Relaxed point defects in LaRu2P2 (I4/mmm)

Each is one defect in a periodic cell, named by the atoms that it adds and removes. Nearby atoms may have rearranged, and its site needn't be the most stable one. Unless it was free, the lattice is the bulk crystal's, which may come from another functional.

One interstitial He atom (HeLa3P6Ru6), relaxed in r2SCAN with the lattice free:
16
Lattice="-4.0045 4.0713 0 2.0022 -2.0357 5.6465 -4.0142 16.2756 0" pbc="T T T"
La -4.035 4.341 0.042
La -4.008 8.139 0.042
La -3.98 11.938 0.042
He -4.013 14.242 0.033
P -1.964 2.028 1.742
P -2.005 6.104 1.701
P -6.052 14.25 1.742
Ru -1.989 4.072 2.825
Ru -2.022 8.136 2.825
Ru 0.013 2.036 2.904
Ru -4.024 10.172 2.904
Ru -4.013 14.242 2.868
Ru -6.015 16.277 2.861
P 0.039 -0.008 3.987
P -0.003 4.068 4.028
P -4.05 12.215 3.987
